Relaxed surfaces of Ta2Zn4O9 (Pbcn)

Miller indices refer to the conventional cell with roughly a = 8.8 Å, b = 5.2 Å, c = 14.4 Å. A slab's termination, or an adsorbate's site, needn't be the most stable one. Unless it was free, the lattice is the bulk crystal's, which may come from another functional.

A (100) slab (72 O, 16 Ta and 32 Zn atoms), relaxed in r2SCAN:
120
Lattice="5.1558 0 0 0 14.336 0 0 0 31.2967" pbc="T T F"
O 1.544 1.163 7.385
O 3.612 8.331 7.385
O 1.191 5.75 7.584
O 3.965 12.918 7.584
Zn 0.005 0.111 7.716
O 3.18 3.634 7.661
Zn 4.906 4.402 7.737
Zn 5.15 7.279 7.716
O 1.976 10.802 7.661
Zn 0.25 11.569 7.737
Ta 2.453 2.072 8.688
Ta 2.703 9.24 8.688
O 3.994 6.003 8.896
O 1.162 13.171 8.896
O 4.158 1.261 8.971
O 0.953 3.525 8.983
O 0.998 8.429 8.971
O 4.203 10.693 8.983
Ta 2.34 5.116 9.071
Ta 2.815 12.284 9.071
O 3.166 3.624 10.227
O 1.99 10.792 10.227
O 1.637 1.353 10.364
Zn 4.995 2.804 10.448
O 1.568 6.093 10.449
O 3.519 8.521 10.364
Zn 0.161 9.972 10.448
O 3.588 13.261 10.449
Zn 5.025 7.157 10.476
Zn 0.131 14.325 10.476
Zn 2.496 2.866 11.926
O 4.213 6.086 11.944
Zn 2.478 7.129 11.927
Zn 2.66 10.034 11.926
O 0.943 13.254 11.944
Zn 2.677 14.297 11.927
O 4.248 1.356 11.956
O 0.908 8.524 11.956
O 0.654 3.575 12.123
O 4.502 10.743 12.123
Ta 5.09 5.106 13.239
Ta 0.066 12.274 13.239
O 1.672 1.225 13.343
O 3.484 8.393 13.343
O 3.629 3.538 13.414
O 1.527 10.706 13.414
O 1.619 5.936 13.464
O 3.537 13.104 13.464
Ta 5.13 2.024 13.592
Ta 0.026 9.192 13.592
O 0.689 3.564 14.696
O 4.467 10.732 14.696
Zn 2.548 0.01 14.843
O 4.179 5.755 14.849
Zn 2.608 7.178 14.843
O 0.976 12.923 14.849
O 4.32 1.021 14.916
Zn 2.534 4.288 14.879
O 0.836 8.189 14.916
Zn 2.621 11.456 14.879
O 1.742 1.021 16.381
Zn 5.112 4.288 16.418
O 1.601 5.755 16.448
O 3.413 8.189 16.381
Zn 0.043 11.456 16.418
O 3.554 12.923 16.448
Zn 5.126 0.01 16.454
Zn 0.03 7.178 16.454
O 3.267 3.564 16.6
O 1.889 10.732 16.6
Ta 2.552 2.024 17.704
Ta 2.604 9.192 17.704
O 4.197 5.936 17.833
O 0.959 13.104 17.833
O 1.051 3.538 17.882
O 4.105 10.706 17.882
O 4.25 1.225 17.954
O 0.906 8.393 17.954
Ta 2.512 5.106 18.058
Ta 2.644 12.274 18.058
O 3.232 3.575 19.173
O 1.924 10.743 19.173
O 1.67 1.356 19.34
O 3.485 8.524 19.34
Zn 5.074 2.866 19.371
O 1.635 6.086 19.353
Zn 5.056 7.129 19.37
Zn 0.082 10.034 19.371
O 3.521 13.254 19.353
Zn 0.1 14.297 19.37
Zn 2.417 2.804 20.848
O 4.146 6.093 20.848
Zn 2.447 7.157 20.821
Zn 2.739 9.972 20.848
O 1.01 13.261 20.848
Zn 2.708 14.325 20.821
O 4.215 1.353 20.933
O 0.941 8.521 20.933
O 0.588 3.624 21.07
O 4.568 10.792 21.07
Ta 4.918 5.116 22.226
Ta 0.237 12.284 22.226
O 1.58 1.261 22.325
O 3.531 3.525 22.313
O 3.576 8.429 22.325
O 1.625 10.693 22.313
O 1.416 6.003 22.401
O 3.74 13.171 22.401
Ta 5.031 2.072 22.609
Ta 0.125 9.24 22.609
Zn 2.583 0.111 23.58
O 0.602 3.634 23.635
Zn 2.328 4.402 23.56
Zn 2.573 7.279 23.58
O 4.554 10.802 23.635
Zn 2.828 11.569 23.56
O 3.769 5.75 23.713
O 1.387 12.918 23.713
O 4.122 1.163 23.912
O 1.034 8.331 23.912

A (001) slab (36 O, 8 Ta and 16 Zn atoms), relaxed in r2SCAN with the first 24 atoms held:
60
Lattice="5.1558 0 0 0 8.9354 0 0 0 29.2827" pbc="T T F"
Zn 0.016 5.94 11.776
Zn 2.594 7.464 11.776
Ta 0.006 0.171 12.603
Ta 2.584 4.297 12.603
O 1.679 5.9 13.263
O 4.256 7.503 13.263
O 4.278 4.53 13.419
O 1.7 8.873 13.419
O 4.338 1.497 13.591
O 1.76 2.971 13.591
Zn 2.559 1.457 14.618
Zn 5.137 3.011 14.618
Zn 0.019 5.925 14.665
Zn 2.597 7.479 14.665
O 3.396 5.965 15.691
O 0.818 7.439 15.691
O 3.456 0.062 15.864
O 0.878 4.406 15.864
O 0.899 1.433 16.02
O 3.477 3.035 16.02
Ta 2.572 4.639 16.68
Ta 5.15 8.765 16.68
Zn 2.562 1.472 17.507
Zn 5.14 2.996 17.507
Zn 5.142 5.921 8.176
Zn 2.614 1.519 8.303
O 1.824 5.874 8.343
O 4.299 7.53 8.444
O 1.598 0.009 8.52
O 4.262 4.368 8.724
O 1.743 3.081 8.841
O 4.385 1.469 8.851
Ta 0.034 8.765 9.448
Ta 2.567 4.682 9.495
Zn 0.02 2.992 9.988
O 1.131 4.465 11.028
O 0.749 7.661 11.042
O 3.69 0.014 11.095
O 0.719 1.317 11.096
Zn 2.586 1.538 11.127
O 3.401 3.223 11.116
O 3.337 5.782 11.054
O 4.407 1.275 18.24
O 1.819 3.153 18.229
O 1.754 5.712 18.167
Zn 2.57 7.398 18.155
O 4.436 7.619 18.187
O 1.466 8.922 18.188
O 4.025 4.471 18.254
Zn 5.136 5.943 19.295
Ta 5.122 0.17 19.835
Ta 2.589 4.253 19.788
O 3.413 5.854 20.442
O 0.771 7.466 20.432
O 0.894 4.568 20.558
O 0.857 1.406 20.838
O 3.557 8.926 20.762
O 3.332 3.061 20.94
Zn 2.542 7.416 20.979
Zn 0.013 3.014 21.107

A (110) slab (108 O, 24 Ta and 48 Zn atoms), relaxed in r2SCAN with the first 60 atoms held:
180
Lattice="10.3162 0 0 0 14.336 0 0 0 26.8736" pbc="T T F"
Zn 7.699 0.023 11.948
O 5.954 1.223 11.933
Zn 2.571 2.866 11.926
Zn 7.729 4.302 11.926
O 0.796 5.945 11.933
Zn 2.541 7.145 11.948
Zn 7.718 7.191 11.916
O 4.367 8.546 11.942
O 9.525 12.958 11.942
Zn 2.56 14.313 11.916
O 0.903 1.223 11.995
O 6.062 5.945 11.995
O 9.428 8.218 11.98
Zn 2.555 10.034 11.953
Zn 7.714 11.47 11.953
O 4.27 13.286 11.98
O 4.421 3.59 12.146
O 9.579 3.578 12.146
O 0.727 10.752 12.176
O 5.885 10.752 12.176
Ta 10.171 2.038 13.346
Ta 5.013 5.13 13.346
O 8.611 1.05 13.397
O 1.486 3.59 13.429
O 6.645 3.578 13.429
O 3.453 6.118 13.397
O 1.69 8.546 13.374
Ta 10.165 9.206 13.357
O 8.83 10.746 13.444
O 3.672 10.758 13.444
Ta 5.007 12.298 13.357
O 6.848 12.958 13.374
O 3.468 1.378 13.5
Ta 5.309 2.038 13.517
Ta 0.151 5.13 13.517
O 8.626 5.79 13.5
O 6.863 8.218 13.477
Ta 5.303 9.206 13.528
Ta 0.145 12.298 13.528
O 1.705 13.286 13.477
O 4.431 3.584 14.697
O 9.589 3.584 14.697
O 5.895 10.746 14.728
O 0.737 10.758 14.728
O 6.046 1.05 14.893
O 0.791 1.378 14.932
Zn 2.603 2.866 14.92
Zn 7.761 4.302 14.92
O 5.95 5.79 14.932
O 0.888 6.118 14.893
Zn 7.775 7.191 14.925
O 4.255 8.391 14.879
O 9.52 8.391 14.941
Zn 2.587 10.034 14.948
Zn 7.745 11.47 14.948
O 4.362 13.113 14.941
O 9.413 13.113 14.879
Zn 2.617 14.313 14.925
Zn 7.756 0.023 14.958
Zn 2.598 7.145 14.958
O 8.852 1.077 7.542
O 3.934 1.554 7.45
O 9.093 5.614 7.45
O 3.694 6.091 7.542
O 1.465 8.255 7.501
O 6.448 8.734 7.498
O 1.29 12.77 7.498
O 6.623 13.249 7.501
Zn 5.173 0.088 7.714
Zn 5.373 2.897 7.682
O 7.142 3.536 7.664
O 1.984 3.632 7.664
Zn 0.215 4.271 7.682
Zn 0.015 7.08 7.714
Zn 5.167 7.273 7.736
Zn 4.989 10.07 7.671
O 3.207 10.719 7.693
O 8.365 10.785 7.693
Zn 10.147 11.434 7.671
Zn 0.008 14.231 7.736
O 1.155 1.039 8.819
Ta 2.626 2.128 8.824
Ta 7.784 5.04 8.824
O 6.313 6.129 8.819
Ta 2.3 9.169 8.847
Ta 7.459 12.335 8.847
Ta 8.069 1.97 8.933
Ta 2.911 5.198 8.933
O 9.204 8.175 8.903
Ta 7.711 9.27 8.945
Ta 2.553 12.234 8.945
O 4.046 13.329 8.903
O 6.182 1.368 9.026
O 9.377 3.473 9.039
O 4.219 3.695 9.039
O 1.024 5.799 9.026
O 4.155 8.563 8.979
O 0.972 10.654 9.049
O 6.13 10.85 9.049
O 9.313 12.941 8.979
O 1.95 3.537 10.209
O 7.108 3.631 10.209
O 8.369 10.708 10.257
O 3.211 10.796 10.257
O 8.689 1.04 10.432
O 3.51 1.374 10.427
O 8.668 5.794 10.427
O 3.531 6.128 10.432
O 6.765 8.404 10.383
O 1.607 13.1 10.383
Zn 0.055 0.039 10.533
Zn 5.32 2.856 10.525
Zn 0.162 4.312 10.525
Zn 5.213 7.129 10.533
Zn 10.287 7.215 10.473
O 1.702 8.337 10.459
Zn 5.056 10.047 10.528
Zn 10.214 11.457 10.528
O 6.86 13.167 10.459
Zn 5.129 14.289 10.473
Zn 0.102 2.879 16.346
Zn 5.26 4.289 16.346
Zn 5.103 7.207 16.34
Zn 10.155 10.024 16.349
Zn 4.996 11.48 16.349
Zn 10.261 14.297 16.34
Zn 5.188 0.047 16.401
O 3.456 1.169 16.415
O 8.614 5.999 16.415
Zn 0.029 7.121 16.401
O 6.785 8.208 16.442
O 1.648 8.542 16.446
O 6.807 12.962 16.446
O 1.627 13.296 16.442
O 8.71 1.236 16.49
O 3.551 5.932 16.49
O 7.105 3.54 16.617
O 1.947 3.628 16.617
O 3.208 10.705 16.665
O 8.366 10.799 16.665
O 4.186 3.486 17.824
O 9.344 3.682 17.824
O 9.292 8.536 17.847
O 6.097 10.641 17.835
O 0.939 10.863 17.835
O 4.134 12.967 17.847
O 1.003 1.395 17.895
Ta 7.763 2.102 17.929
Ta 2.605 5.066 17.929
O 6.161 5.773 17.895
Ta 7.406 9.138 17.94
Ta 2.248 12.366 17.94
O 6.27 1.007 17.971
Ta 2.858 2.001 18.026
Ta 8.016 5.167 18.026
O 1.112 6.161 17.971
Ta 2.532 9.296 18.05
Ta 7.69 12.208 18.05
O 4.003 8.207 18.054
O 9.161 13.297 18.054
Zn 10.308 0.105 19.138
Zn 5.15 7.063 19.138
Zn 0.169 2.902 19.203
O 1.951 3.551 19.18
O 7.11 3.617 19.18
Zn 5.327 4.266 19.203
Zn 10.302 7.256 19.16
Zn 10.101 10.065 19.192
O 8.333 10.704 19.209
O 3.175 10.8 19.209
Zn 4.943 11.439 19.192
Zn 5.143 14.248 19.16
O 6.622 8.245 19.331
O 1.464 13.259 19.331
O 3.693 1.087 19.373
O 9.027 1.566 19.375
O 3.868 5.602 19.375
O 8.851 6.081 19.373
O 1.224 8.722 19.423
O 6.382 12.782 19.423

A (102) slab (72 O, 16 Ta and 32 Zn atoms), relaxed in r2SCAN:
120
Lattice="5.1558 0 0 0 22.9104 0 0 0 26.0825" pbc="T T F"
O 1.321 6.418 7.483
O 3.514 10.316 7.589
O 1.564 21.828 7.79
O 0.615 18.801 7.853
Zn 2.497 7.611 8.231
O 0.878 11.368 8.184
O 4.293 15.927 8.187
Zn 2.029 19.914 8.22
O 4.15 0.378 8.35
O 0.565 3.946 8.378
O 4.335 7.589 8.404
Zn 5.016 2.176 8.628
Zn 5.043 9.404 8.58
Ta 0.065 5.844 8.736
Zn 5.017 21.486 8.712
Zn 0.004 12.859 8.835
Ta 2.599 11.121 8.916
O 3.274 12.969 8.891
Ta 0.169 17.255 8.882
O 1.703 1.595 9.095
Ta 2.491 22.861 9.143
O 3.411 5.153 9.269
Zn 2.862 14.867 9.27
Zn 2.315 3.566 9.353
O 1.785 9.103 9.38
O 1.799 16.555 9.406
O 3.363 20.665 9.364
O 0.849 14.082 10.023
O 4.013 10.19 10.181
O 4.121 2.587 10.319
O 1.067 21.707 10.315
O 0.855 6.249 10.375
O 4.384 17.82 10.387
O 1.804 11.179 10.941
O 3.266 22.683 11.021
Zn 2.653 5.642 11.102
O 3.576 15.208 11.175
Zn 2.646 17.071 11.211
O 1.793 18.964 11.172
O 1.604 3.74 11.297
O 3.389 7.482 11.31
Ta 2.548 9.126 11.296
Ta 2.559 20.641 11.378
Zn 0.007 10.802 11.669
Ta 0.094 14.491 11.675
Ta 5.062 3.135 11.807
Zn 5.108 22.372 11.858
Zn 0.031 6.866 12.081
O 0.867 8.779 12.119
O 4.481 12.689 12.149
Zn 0.042 18.393 12.057
O 1.004 16.154 12.247
O 4.26 20.297 12.163
O 0.68 1.244 12.298
O 4.204 4.796 12.264
Zn 2.547 0.801 12.613
Zn 2.633 11.993 12.557
O 3.482 9.984 12.805
O 1.542 13.629 12.934
O 1.664 21.321 12.925
O 3.614 2.311 13.148
O 3.492 17.53 13.158
O 1.674 5.956 13.277
Zn 2.522 3.948 13.525
Zn 2.609 15.14 13.47
O 0.952 11.144 13.819
O 4.475 14.697 13.784
O 4.151 22.697 13.835
O 0.674 3.251 13.934
O 0.896 18.554 13.919
O 4.289 7.162 13.963
Zn 5.125 9.074 14.002
Zn 5.114 20.458 14.026
Zn 0.048 16.479 14.225
Ta 0.094 12.805 14.275
Ta 5.062 1.449 14.407
Zn 5.149 5.139 14.413
Ta 2.597 18.21 14.705
Ta 2.608 6.815 14.786
O 1.767 8.459 14.772
O 3.552 12.2 14.785
O 1.579 0.733 14.907
O 3.363 19.886 14.91
Zn 2.509 21.78 14.871
Zn 2.503 10.299 14.981
O 3.352 4.762 15.142
O 1.889 16.168 15.062
O 4.301 9.691 15.708
O 0.771 21.031 15.695
O 1.035 13.353 15.764
O 4.089 17.144 15.768
O 1.143 5.75 15.901
O 4.307 1.858 16.059
O 3.371 6.838 16.702
Zn 2.841 12.374 16.729
O 1.792 18.185 16.719
O 3.357 22.296 16.676
Zn 2.294 1.073 16.813
O 1.745 10.787 16.814
Ta 2.665 15.99 16.939
O 3.453 14.346 16.987
O 1.881 2.972 17.192
Zn 5.152 3.081 17.247
Ta 2.557 4.82 17.166
Ta 4.987 21.596 17.201
Ta 5.091 10.096 17.346
Zn 0.138 17.365 17.37
Zn 0.113 6.536 17.503
Zn 0.14 13.765 17.454
O 0.821 8.352 17.679
O 4.591 11.994 17.705
O 1.006 15.563 17.732
O 0.862 0.014 17.896
O 4.278 4.573 17.898
Zn 2.658 8.33 17.851
Zn 3.127 18.937 17.862
O 4.54 20.05 18.23
O 3.592 17.023 18.292
O 1.641 5.625 18.493
O 3.835 9.522 18.6
